Relaxed crystal structures

Sr3NiGe5 (P-62m), relaxed in PBEsol:
{"group": "P-62m", "cell": {"a": 7.269, "c": 4.581}, "sites": [["Sr", "3f", 0.6667, 0, 0], ["Ni", "1b", 0, 0, 0.5], ["Ge", "3g", 0.3131, 0, 0.5], ["Ge", "2d", "1/3", "2/3", 0.5]]}

CaGeSb2 (P4/mmm), relaxed in PBEsol:
{"group": "P4/mmm", "cell": {"a": 4.735, "c": 4.34}, "sites": [["Ca", "1a", 0, 0, 0], ["Ge", "1c", 0.5, 0.5, 0], ["Sb", "2e", 0, 0.5, 0.5]]}
